Relaxed surfaces of CdIn4Bi4S (R3m)

Miller indices refer to the conventional cell with roughly a = 4.7 Å, c = 56.4 Å. A slab's termination, or an adsorbate's site, needn't be the most stable one. Unless it was free, the lattice is the bulk crystal's, which may come from another functional.

A (11-20) slab (20 Bi, 5 Cd, 20 In and 5 S atoms), relaxed in r2SCAN+rVV10:
50
Lattice="8.0698 0 0 2.6899 18.7853 0 0 0 23.7782" pbc="T T F"
Bi 2.587 3.983 6.829
Bi 7.944 7.998 6.795
Bi 5.229 11.915 6.787
Bi 2.524 15.925 6.855
In 2.361 6.791 7.67
In 7.741 10.777 7.669
In 4.979 14.679 7.707
S 5.57 0.741 7.85
In 5.119 3.153 7.885
Cd 10.59 18.399 8.234
In 6.932 7.3 9.437
In 4.164 11.076 9.361
In 9.504 15.004 9.381
In 1.593 3.256 9.472
Bi 4.152 8.143 9.483
Bi 9.514 12.083 9.509
Bi 6.995 4.387 9.615
Bi 6.756 15.906 9.585
S 1.527 0.749 9.828
Cd 6.796 18.757 9.812
S 5.54 0.784 11.889
In 5.555 3.317 11.889
Bi 2.832 4.292 11.889
In 2.827 7.222 11.889
Bi 8.18 8.244 11.889
In 8.155 11.162 11.889
Bi 5.362 11.933 11.889
In 5.373 14.849 11.889
Bi 2.652 15.879 11.889
Cd 2.77 18.753 11.889
S 1.527 0.749 13.95
Cd 6.796 18.757 13.966
Bi 6.995 4.387 14.163
Bi 6.756 15.906 14.194
In 1.593 3.256 14.306
In 6.932 7.3 14.341
Bi 4.152 8.143 14.295
Bi 9.514 12.083 14.269
In 4.164 11.076 14.417
In 9.504 15.004 14.397
Cd 10.59 18.399 15.544
S 5.57 0.741 15.928
In 5.119 3.153 15.893
In 2.361 6.791 16.108
In 7.741 10.777 16.109
In 4.979 14.679 16.071
Bi 2.587 3.983 16.949
Bi 2.524 15.925 16.924
Bi 7.944 7.998 16.983
Bi 5.229 11.915 16.991

A (0 1 -1 20) slab (20 Bi, 5 Cd, 20 In and 5 S atoms), relaxed in r2SCAN+rVV10 with the first 10 atoms held:
50
Lattice="4.6591 0 0 0 32.8094 0 0 0 24.1856" pbc="T T F"
In 0 5.944 11.85
Bi 2.33 7.621 11.904
In 0 12.594 11.977
Bi 2.33 14.279 12.041
S 2.33 1.196 12.1
In 0 19.253 12.117
Bi 2.33 20.938 12.179
In 0 25.911 12.254
Bi 2.33 27.587 12.305
Cd 0 32.53 12.335
Bi 2.33 14.622 6.922
Bi 2.33 21.282 7.05
Bi 2.33 27.925 7.152
Bi 2.33 1.707 7.253
In 0 13.143 7.721
S 2.33 7.174 7.869
In 0 19.822 7.896
In 0 26.468 8.021
In 0 0.253 8.148
Cd 0 6.174 8.421
In 2.33 9.166 9.444
Bi 0 10.883 9.513
In 2.33 15.877 9.566
Bi 0 17.599 9.728
In 2.33 22.519 9.705
In 2.33 29.114 9.827
Cd 2.33 2.717 9.917
Bi 0 24.258 9.871
S 0 4.21 10.009
Bi 0 30.871 10.006
Bi 0 4.243 14.188
In 2.33 2.527 14.258
Bi 0 10.784 14.259
Bi 0 17.487 14.434
S 0 30.877 14.356
In 2.33 9.065 14.468
Cd 2.33 29.459 14.473
In 2.33 15.77 14.605
In 2.33 22.642 14.651
Bi 0 24.402 14.724
Cd 0 26.973 16.104
In 0 32.639 16.076
In 0 6.334 16.15
In 0 12.921 16.191
In 0 19.708 16.282
S 2.33 28.042 16.554
Bi 2.33 1.257 16.904
Bi 2.33 7.75 17.075
Bi 2.33 14.321 17.139
Bi 2.33 21.122 17.173

A (11-23) slab (20 Bi, 5 Cd, 20 In and 5 S atoms), relaxed in r2SCAN+rVV10 with the first 18 atoms held:
50
Lattice="8.0698 0 0 -1.345 18.9292 0 0 0 25.6611" pbc="T T F"
In 5.38 2.554 10.889
Bi 2.69 3.55 11.013
In 2.69 6.435 11.37
Bi 0 7.445 11.496
In 0 10.333 11.854
Bi 5.38 11.341 11.979
In 5.38 14.227 12.337
Bi 2.69 15.222 12.46
Cd 2.69 18.054 12.811
S 0 18.701 12.891
In 1.345 2.267 13.201
Bi 6.725 3.264 13.324
In 6.725 6.148 13.682
Bi 4.035 7.159 13.807
In 4.035 10.046 14.166
Bi 1.345 11.054 14.291
In 1.345 13.941 14.648
Bi 6.725 14.935 14.772
Bi 5.024 11.766 6.999
Bi 2.381 15.729 7.436
In -0.506 11.715 8.113
In 4.824 14.457 8.197
Bi 6.371 3.599 8.332
S 1.373 0.201 8.794
Bi 3.774 7.444 8.803
In 0.834 2.571 9.12
Cd 2.375 18.044 9.087
In 6.3 6.266 9.529
In 4.375 10.191 9.486
Bi 1.704 11.583 9.83
In 1.471 14.537 9.935
Bi 6.75 15.393 10.087
Cd 6.676 18.194 10.713
S 5.432 0.012 10.798
Cd 6.607 17.783 14.91
S 4.051 18.536 14.972
In 5.406 2.066 15.637
Bi 2.775 3.264 15.553
In -0.532 9.614 15.991
Bi 0.044 6.764 16.189
In 2.893 6.143 16.265
In 4.841 13.372 16.359
Cd 2.295 17.208 16.369
Bi 4.975 10.447 16.941
S 0.013 18.344 16.912
In 0.923 1.825 17.157
Bi 2.367 14.538 17.302
In 6.154 5.356 17.863
Bi 6.454 2.481 18.321
Bi 4.162 7.224 18.557

A (10-11) slab (24 Bi, 6 Cd, 24 In and 6 S atoms), relaxed in r2SCAN+rVV10 with the first 20 atoms held:
60
Lattice="9.3182 0 0 -2.3295 18.8334 0 0 0 25.9014" pbc="T T F"
In 0 3.335 11.255
In 4.659 3.335 11.255
S 0 0.827 11.434
S 4.659 0.827 11.434
In 2.33 11.25 12.036
In 6.989 11.25 12.036
Bi 2.33 8.348 12.244
Bi 6.989 8.348 12.244
Cd 2.33 0.273 12.822
Cd 6.989 0.273 12.822
Bi 0 16.26 13.026
Bi 4.659 16.26 13.026
In 0 7.428 13.658
In 4.659 7.428 13.658
Bi 0 4.529 13.866
Bi 4.659 4.529 13.866
In 2.33 15.356 14.439
In 6.989 15.356 14.439
Bi 2.33 12.455 14.647
Bi 6.989 12.455 14.647
Bi 0.009 7.819 7.76
Bi 4.678 7.771 7.813
In 7.992 2.476 7.934
S 7.029 0.285 8.043
S 2.349 0.308 8.068
In 1.522 2.552 8.075
Bi 7.008 15.489 8.602
Bi 2.349 15.64 8.586
In 5.547 10.343 8.736
In -0.882 10.367 8.729
Cd 7.014 18.282 9.055
Cd 2.359 18.455 9.093
In 7.034 7.247 9.492
In 2.318 7.528 9.454
Bi 6.96 4.346 9.878
Bi 2.36 4.522 9.975
In 0.034 15.287 10.271
In 4.665 15.278 10.269
Bi 0.029 12.302 10.674
Bi 4.63 12.292 10.662
S 2.382 1.298 15.216
S 6.944 1.294 15.217
In 2.368 3.922 15.455
In 6.95 3.922 15.457
Cd 0.003 0.422 15.621
Cd 4.66 0.171 15.828
Bi 4.662 8.893 16.226
In -0.044 11.675 16.234
In 4.693 11.884 16.257
Bi 0.006 8.594 16.389
Bi 7.028 16.821 17.081
In 2.486 7.276 17.169
In 6.841 7.279 17.173
Bi 2.344 16.484 17.223
In -0.134 15.091 17.792
In 4.846 15.155 17.838
Bi 3.132 4.654 18.195
Bi 6.19 4.656 18.196
Bi -0.79 12.551 18.963
Bi 5.485 12.602 19
